Relaxed structures from a DFT study of cyclo[C(CH2)CCHCHCH] adsorbed on Si-terminated PtSi(011) (axes b < a < c)

They can include metastable forms and reference structures, such as a clean host or a free molecule. Learned potentials proposed many of the starting structures, and made any amorphous part.

A slab (C6H5Pt48Si48), relaxed in rev-vdW-DF2 with the first 48 atoms held:
107
Lattice="13.2958 0 0 -5.9615 11.8844 0 0 0 25" pbc="T T F"
Si 6.135 1.099 6
Si 12.101 1.52 6
Si 1.321 4.07 6
Si 7.286 4.491 6
Si -3.494 7.041 6
Si 2.472 7.462 6
Si 4.988 10.012 6
Si -2.342 10.433 6
Pt 3.877 0.831 6.859
Pt 8.06 2.352 6.859
Pt -0.938 3.802 6.859
Pt 3.245 5.323 6.859
Pt 7.544 6.773 6.859
Pt -1.569 8.294 6.859
Pt 2.729 9.744 6.859
Pt 6.912 11.265 6.859
Pt 10.164 0.376 7.21
Pt 1.167 1.826 7.21
Pt 5.35 3.347 7.21
Pt 9.648 4.797 7.21
Pt 0.535 6.318 7.21
Pt 4.834 7.768 7.21
Pt -4.279 9.289 7.21
Pt 0.019 10.739 7.21
Si 7.906 0.108 8.069
Si 10.422 2.658 8.069
Si 3.091 3.079 8.069
Si 5.607 5.629 8.069
Si -1.723 6.051 8.069
Si 0.793 8.601 8.069
Si 6.758 9.022 8.069
Si -4.021 11.572 8.069
Si 4.608 0.151 9.099
Si 7.124 2.701 9.099
Si -0.206 3.122 9.099
Si 2.31 5.672 9.099
Si 8.275 6.093 9.099
Si -2.505 8.643 9.099
Si 3.461 9.065 9.099
Si 5.977 11.615 9.099
Pt 0.567 0.984 9.958
Pt 4.866 2.433 9.958
Pt 9.049 3.955 9.958
Pt 0.051 5.405 9.958
Pt 4.234 6.926 9.958
Pt 8.533 8.376 9.958
Pt -0.58 9.897 9.958
Pt 3.719 11.347 9.958
Pt 1.534 7.891 10.238
Pt 6.954 0.483 10.254
Pt 11.17 1.966 10.284
Pt 2.136 3.446 10.265
Pt 6.359 4.938 10.268
Pt -2.681 6.413 10.259
Pt 5.808 9.386 10.256
Pt -3.266 10.88 10.257
Si 2.839 1.302 11.118
Si 8.937 1.649 11.134
Si -1.973 4.273 11.127
Si 4.126 4.611 11.123
Si 6.513 7.24 11.115
Si -0.697 7.577 11.114
Si 1.728 10.199 11.087
Si 7.8 10.553 11.114
Si -0.457 1.228 12.295
Si 5.535 1.658 12.272
Si 8.05 4.204 12.288
Si 0.695 4.615 12.294
Si 3.219 7.162 12.287
Si 9.197 7.599 12.29
Si -1.591 10.155 12.296
Si 4.391 10.567 12.275
Pt 1.535 2.434 13.037
Pt 10.023 5.42 13.043
Pt 5.229 8.357 13.004
Pt 0.417 11.35 12.967
Pt 10.501 0.95 13.122
Pt 5.719 3.957 13.055
Pt 0.878 6.921 13.079
Pt -3.907 9.904 13.056
Pt 3.576 0.441 13.199
Pt 7.84 1.94 13.236
Pt -1.262 3.381 13.208
Pt 3.006 4.883 13.198
Pt 7.244 6.369 13.201
Pt -1.785 7.865 13.211
Pt 2.472 9.321 13.17
Pt 6.692 10.82 13.192
Si 0.187 9.132 14.09
Si 2.584 11.654 14.148
Si 1.292 0.183 14.162
Si 3.808 2.732 14.158
Si 9.769 3.174 14.181
Si -1.011 5.684 14.155
Si 4.953 6.122 14.156
Si 7.48 8.661 14.166
C 2.82 10.349 15.431
H 5.048 10.457 15.745
C 0.325 9.541 15.949
C 4.1 10.003 16.022
H -0.18 10.504 16.125
C 1.8 9.565 16.179
H -0.155 8.772 16.572
C 3.887 9.064 17.013
C 2.486 8.781 17.093
H 4.657 8.616 17.64
H 2.02 8.059 17.763

A slab (C6H5Pt48Si48), relaxed in rev-vdW-DF2 with the first 48 atoms held:
107
Lattice="13.2958 0 0 -5.9615 11.8844 0 0 0 25" pbc="T T F"
Si 6.135 1.099 6
Si 12.101 1.52 6
Si 1.321 4.07 6
Si 7.286 4.491 6
Si -3.494 7.041 6
Si 2.472 7.462 6
Si 4.988 10.012 6
Si -2.342 10.433 6
Pt 3.877 0.831 6.859
Pt 8.06 2.352 6.859
Pt -0.938 3.802 6.859
Pt 3.245 5.323 6.859
Pt 7.544 6.773 6.859
Pt -1.569 8.294 6.859
Pt 2.729 9.744 6.859
Pt 6.912 11.265 6.859
Pt 10.164 0.376 7.21
Pt 1.167 1.826 7.21
Pt 5.35 3.347 7.21
Pt 9.648 4.797 7.21
Pt 0.535 6.318 7.21
Pt 4.834 7.768 7.21
Pt -4.279 9.289 7.21
Pt 0.019 10.739 7.21
Si 7.906 0.108 8.069
Si 10.422 2.658 8.069
Si 3.091 3.079 8.069
Si 5.607 5.629 8.069
Si -1.723 6.051 8.069
Si 0.793 8.601 8.069
Si 6.758 9.022 8.069
Si -4.021 11.572 8.069
Si 4.608 0.151 9.099
Si 7.124 2.701 9.099
Si -0.206 3.122 9.099
Si 2.31 5.672 9.099
Si 8.275 6.093 9.099
Si -2.505 8.643 9.099
Si 3.461 9.065 9.099
Si 5.977 11.615 9.099
Pt 0.567 0.984 9.958
Pt 4.866 2.433 9.958
Pt 9.049 3.955 9.958
Pt 0.051 5.405 9.958
Pt 4.234 6.926 9.958
Pt 8.533 8.376 9.958
Pt -0.58 9.897 9.958
Pt 3.719 11.347 9.958
Pt 11.163 1.949 10.238
Pt 6.948 0.471 10.26
Pt 2.141 3.444 10.256
Pt 6.363 4.938 10.257
Pt -2.675 6.425 10.255
Pt 1.541 7.908 10.283
Pt 5.804 9.388 10.265
Pt -3.27 10.88 10.268
Si 2.846 1.298 11.115
Si 8.932 1.635 11.114
Si -1.939 4.257 11.086
Si 4.134 4.611 11.114
Si 6.507 7.244 11.118
Si -0.692 7.591 11.134
Si 1.694 10.215 11.127
Si 7.794 10.553 11.122
Si -0.447 1.219 12.287
Si 5.532 1.657 12.29
Si 8.039 4.213 12.297
Si 0.725 4.625 12.274
Si 3.211 7.17 12.294
Si 9.203 7.599 12.273
Si -1.578 10.146 12.288
Si 4.363 10.557 12.294
Pt 1.563 2.415 13.004
Pt 10.047 5.407 12.969
Pt 5.203 8.377 13.037
Pt 0.396 11.362 13.043
Pt 10.508 0.979 13.078
Pt 5.723 3.962 13.056
Pt 0.874 6.893 13.121
Pt -3.909 9.899 13.055
Pt 3.578 0.427 13.201
Pt 7.845 1.923 13.212
Pt -1.193 3.379 13.169
Pt 3.026 4.878 13.191
Pt 7.244 6.383 13.199
Pt -1.788 7.882 13.237
Pt 2.406 9.324 13.208
Pt 6.675 10.825 13.199
Si 9.82 3.188 14.092
Si -1.081 5.713 14.147
Si 1.287 0.179 14.156
Si 3.814 2.718 14.166
Si 4.96 6.126 14.162
Si 7.476 8.674 14.158
Si 0.141 9.116 14.181
Si 2.658 11.626 14.155
C -0.838 4.409 15.429
H 1.389 4.529 15.739
C 9.968 3.59 15.952
C 0.444 4.068 16.016
H 9.461 4.551 16.136
C 11.444 3.618 16.177
H 9.493 2.817 16.575
C 0.239 3.124 17.005
C -1.161 2.833 17.086
H 1.013 2.678 17.628
H 11.675 2.108 17.756

A slab (C6H5Pt48Si48), relaxed in rev-vdW-DF2 with the first 48 atoms held:
107
Lattice="13.2958 0 0 -5.9615 11.8844 0 0 0 25" pbc="T T F"
Si 6.135 1.099 6
Si 12.101 1.52 6
Si 1.321 4.07 6
Si 7.286 4.491 6
Si -3.494 7.041 6
Si 2.472 7.462 6
Si 4.988 10.012 6
Si -2.342 10.433 6
Pt 3.877 0.831 6.859
Pt 8.06 2.352 6.859
Pt -0.938 3.802 6.859
Pt 3.245 5.323 6.859
Pt 7.544 6.773 6.859
Pt -1.569 8.294 6.859
Pt 2.729 9.744 6.859
Pt 6.912 11.265 6.859
Pt 10.164 0.376 7.21
Pt 1.167 1.826 7.21
Pt 5.35 3.347 7.21
Pt 9.648 4.797 7.21
Pt 0.535 6.318 7.21
Pt 4.834 7.768 7.21
Pt -4.279 9.289 7.21
Pt 0.019 10.739 7.21
Si 7.906 0.108 8.069
Si 10.422 2.658 8.069
Si 3.091 3.079 8.069
Si 5.607 5.629 8.069
Si -1.723 6.051 8.069
Si 0.793 8.601 8.069
Si 6.758 9.022 8.069
Si -4.021 11.572 8.069
Si 4.608 0.151 9.099
Si 7.124 2.701 9.099
Si -0.206 3.122 9.099
Si 2.31 5.672 9.099
Si 8.275 6.093 9.099
Si -2.505 8.643 9.099
Si 3.461 9.065 9.099
Si 5.977 11.615 9.099
Pt 0.567 0.984 9.958
Pt 4.866 2.433 9.958
Pt 9.049 3.955 9.958
Pt 0.051 5.405 9.958
Pt 4.234 6.926 9.958
Pt 8.533 8.376 9.958
Pt -0.58 9.897 9.958
Pt 3.719 11.347 9.958
Pt 1.559 7.907 10.226
Pt 6.948 0.468 10.275
Pt 11.173 1.972 10.269
Pt 2.135 3.442 10.259
Pt 6.362 4.941 10.269
Pt -2.686 6.41 10.274
Pt 5.806 9.382 10.266
Pt -3.27 10.884 10.255
Si 2.846 1.299 11.12
Si 8.941 1.64 11.124
Si -1.975 4.269 11.123
Si 4.131 4.605 11.123
Si 6.509 7.24 11.126
Si -0.693 7.6 11.057
Si 1.707 10.213 11.114
Si 7.794 10.555 11.114
Si -0.429 1.236 12.289
Si 5.543 1.632 12.299
Si 8.061 4.184 12.293
Si 0.734 4.619 12.297
Si 3.248 7.163 12.297
Si 9.172 7.57 12.274
Si -1.595 10.14 12.294
Si 4.389 10.572 12.287
Pt 0.915 6.97 12.911
Pt 10.557 1 13.048
Pt 1.546 2.422 13.039
Pt 5.743 3.941 13.049
Pt 5.213 8.373 13.048
Pt -3.92 9.89 13.032
Pt 10.012 5.375 13.12
Pt -1.825 7.835 13.118
Pt 0.378 11.312 13.098
Pt 3.576 0.428 13.206
Pt 7.839 1.882 13.212
Pt -1.226 3.44 13.224
Pt 3.038 4.844 13.204
Pt 7.248 6.368 13.211
Pt 2.443 9.366 13.201
Pt 6.685 10.818 13.191
Si -0.999 5.767 14.142
Si 0.148 9.011 14.106
Si 1.293 0.161 14.167
Si 3.84 2.709 14.177
Si 9.777 3.127 14.164
Si 4.953 6.109 14.159
Si 7.48 8.665 14.165
Si 2.683 11.626 14.161
C 0.083 5.966 15.599
H 0.886 3.908 15.902
C -0.052 8.609 15.974
C 0.976 4.978 16.082
C 0.586 7.272 16.108
H -1.121 8.627 16.232
H 0.477 9.365 16.574
C 2.016 5.618 16.785
C 1.779 7.015 16.787
H 2.852 5.117 17.271
H 2.388 7.767 17.288

A slab (C6H5Pt48Si48), relaxed in rev-vdW-DF2 with the first 48 atoms held:
107
Lattice="13.2958 0 0 -5.9615 11.8844 0 0 0 25" pbc="T T F"
Si 6.135 1.099 6
Si 12.101 1.52 6
Si 1.321 4.07 6
Si 7.286 4.491 6
Si -3.494 7.041 6
Si 2.472 7.462 6
Si 4.988 10.012 6
Si -2.342 10.433 6
Pt 3.877 0.831 6.859
Pt 8.06 2.352 6.859
Pt -0.938 3.802 6.859
Pt 3.245 5.323 6.859
Pt 7.544 6.773 6.859
Pt -1.569 8.294 6.859
Pt 2.729 9.744 6.859
Pt 6.912 11.265 6.859
Pt 10.164 0.376 7.21
Pt 1.167 1.826 7.21
Pt 5.35 3.347 7.21
Pt 9.648 4.797 7.21
Pt 0.535 6.318 7.21
Pt 4.834 7.768 7.21
Pt -4.279 9.289 7.21
Pt 0.019 10.739 7.21
Si 7.906 0.108 8.069
Si 10.422 2.658 8.069
Si 3.091 3.079 8.069
Si 5.607 5.629 8.069
Si -1.723 6.051 8.069
Si 0.793 8.601 8.069
Si 6.758 9.022 8.069
Si -4.021 11.572 8.069
Si 4.608 0.151 9.099
Si 7.124 2.701 9.099
Si -0.206 3.122 9.099
Si 2.31 5.672 9.099
Si 8.275 6.093 9.099
Si -2.505 8.643 9.099
Si 3.461 9.065 9.099
Si 5.977 11.615 9.099
Pt 0.567 0.984 9.958
Pt 4.866 2.433 9.958
Pt 9.049 3.955 9.958
Pt 0.051 5.405 9.958
Pt 4.234 6.926 9.958
Pt 8.533 8.376 9.958
Pt -0.58 9.897 9.958
Pt 3.719 11.347 9.958
Pt 5.803 9.382 10.245
Pt 6.936 0.468 10.263
Pt 11.177 1.968 10.278
Pt 2.149 3.434 10.279
Pt 6.358 4.943 10.273
Pt -2.675 6.415 10.265
Pt 1.542 7.908 10.283
Pt -3.275 10.881 10.253
Si 8.936 1.658 11.101
Si -1.968 4.278 11.128
Si 4.123 4.617 11.121
Si 6.508 7.247 11.125
Si -0.688 7.574 11.131
Si 1.725 10.214 11.059
Si 7.774 10.57 11.109
Si 2.85 1.284 11.189
Si -1.623 10.177 12.225
Si -0.446 1.26 12.288
Si 5.496 1.695 12.29
Si 8.06 4.247 12.29
Si 0.702 4.646 12.296
Si 3.232 7.17 12.271
Si 9.196 7.606 12.29
Si 4.393 10.562 12.285
Pt 0.401 11.42 12.937
Pt 5.717 3.985 13.045
Pt 10.041 5.461 13.045
Pt 5.21 8.388 13.033
Pt -3.944 9.912 12.987
Pt 10.511 0.978 13.09
Pt 1.537 2.464 13.082
Pt 0.886 6.925 13.124
Pt 2.423 9.344 13.141
Pt 7.849 1.973 13.177
Pt -1.252 3.414 13.217
Pt 3.004 4.921 13.199
Pt 7.237 6.39 13.21
Pt -1.771 7.918 13.234
Pt 6.678 10.85 13.206
Pt 3.556 0.444 13.352
Si 0.178 9.166 14.1
Si 2.633 11.646 14.064
Si 1.211 0.24 14.189
Si 3.829 2.813 14.18
Si 9.766 3.187 14.179
Si -1.02 5.709 14.171
Si 4.96 6.15 14.201
Si 7.473 8.685 14.163
C -0.2 10.697 15.123
H -2.418 10.554 15.436
C -1.564 11.23 15.392
C 2.203 11.417 15.923
C 0.713 11.51 15.918
C 4.559 0.426 16.307
H 2.581 10.44 16.259
H 8.612 0.325 16.541
C 5.921 0.611 16.58
H 3.736 0.979 16.759
H 6.346 1.399 17.201

A slab (C6H5Pt48Si48), relaxed in rev-vdW-DF2 with the first 48 atoms held:
107
Lattice="13.2958 0 0 -5.9615 11.8844 0 0 0 25" pbc="T T F"
Si 6.135 1.099 6
Si 12.101 1.52 6
Si 1.321 4.07 6
Si 7.286 4.491 6
Si -3.494 7.041 6
Si 2.472 7.462 6
Si 4.988 10.012 6
Si -2.342 10.433 6
Pt 3.877 0.831 6.859
Pt 8.06 2.352 6.859
Pt -0.938 3.802 6.859
Pt 3.245 5.323 6.859
Pt 7.544 6.773 6.859
Pt -1.569 8.294 6.859
Pt 2.729 9.744 6.859
Pt 6.912 11.265 6.859
Pt 10.164 0.376 7.21
Pt 1.167 1.826 7.21
Pt 5.35 3.347 7.21
Pt 9.648 4.797 7.21
Pt 0.535 6.318 7.21
Pt 4.834 7.768 7.21
Pt -4.279 9.289 7.21
Pt 0.019 10.739 7.21
Si 7.906 0.108 8.069
Si 10.422 2.658 8.069
Si 3.091 3.079 8.069
Si 5.607 5.629 8.069
Si -1.723 6.051 8.069
Si 0.793 8.601 8.069
Si 6.758 9.022 8.069
Si -4.021 11.572 8.069
Si 4.608 0.151 9.099
Si 7.124 2.701 9.099
Si -0.206 3.122 9.099
Si 2.31 5.672 9.099
Si 8.275 6.093 9.099
Si -2.505 8.643 9.099
Si 3.461 9.065 9.099
Si 5.977 11.615 9.099
Pt 0.567 0.984 9.958
Pt 4.866 2.433 9.958
Pt 9.049 3.955 9.958
Pt 0.051 5.405 9.958
Pt 4.234 6.926 9.958
Pt 8.533 8.376 9.958
Pt -0.58 9.897 9.958
Pt 3.719 11.347 9.958
Pt -3.283 10.875 10.233
Pt 6.954 0.472 10.261
Pt 11.17 1.964 10.257
Pt 2.129 3.452 10.275
Pt 6.36 4.933 10.265
Pt -2.675 6.413 10.266
Pt 1.548 7.911 10.267
Pt 5.804 9.386 10.259
Si 2.873 1.29 11.057
Si 8.944 1.636 11.13
Si -1.972 4.269 11.12
Si 4.128 4.623 11.115
Si 6.517 7.24 11.12
Si -0.68 7.573 11.12
Si 1.703 10.214 11.118
Si 7.769 10.566 11.131
Si -0.451 1.238 12.282
Si 5.544 1.643 12.302
Si 8.043 4.188 12.296
Si 0.722 4.626 12.288
Si 3.244 7.192 12.287
Si 9.19 7.548 12.286
Si -1.562 10.103 12.252
Si 4.403 10.578 12.31
Pt -3.925 9.864 12.936
Pt 1.545 2.417 13.027
Pt 10.033 5.389 13.046
Pt 5.222 8.409 13.033
Pt 0.397 11.335 13.037
Pt 3.59 0.393 13.116
Pt 10.545 0.99 13.063
Pt 5.703 3.943 13.057
Pt 0.916 6.93 13.052
Pt 7.839 1.896 13.214
Pt -1.228 3.41 13.201
Pt 3.025 4.91 13.198
Pt 7.227 6.348 13.203
Pt -1.793 7.833 13.195
Pt 2.43 9.349 13.201
Pt 6.744 10.868 13.296
Si 3.771 2.724 14.078
Si 7.484 8.651 14.115
Si 1.347 0.254 14.173
Si 9.781 3.148 14.17
Si -0.987 5.697 14.183
Si 4.955 6.136 14.164
Si 0.136 9.092 14.158
Si 2.661 11.633 14.185
C -3.369 11.806 15.496
C 3.829 2.26 15.916
H -3.801 9.621 15.905
C 3.645 0.785 16.082
C -3.156 10.481 16.067
H 4.783 2.58 16.363
H 3.023 2.844 16.397
C -2.034 10.519 16.867
C -1.515 11.858 16.867
H 5.322 0.316 17.418
H -1.626 9.684 17.434
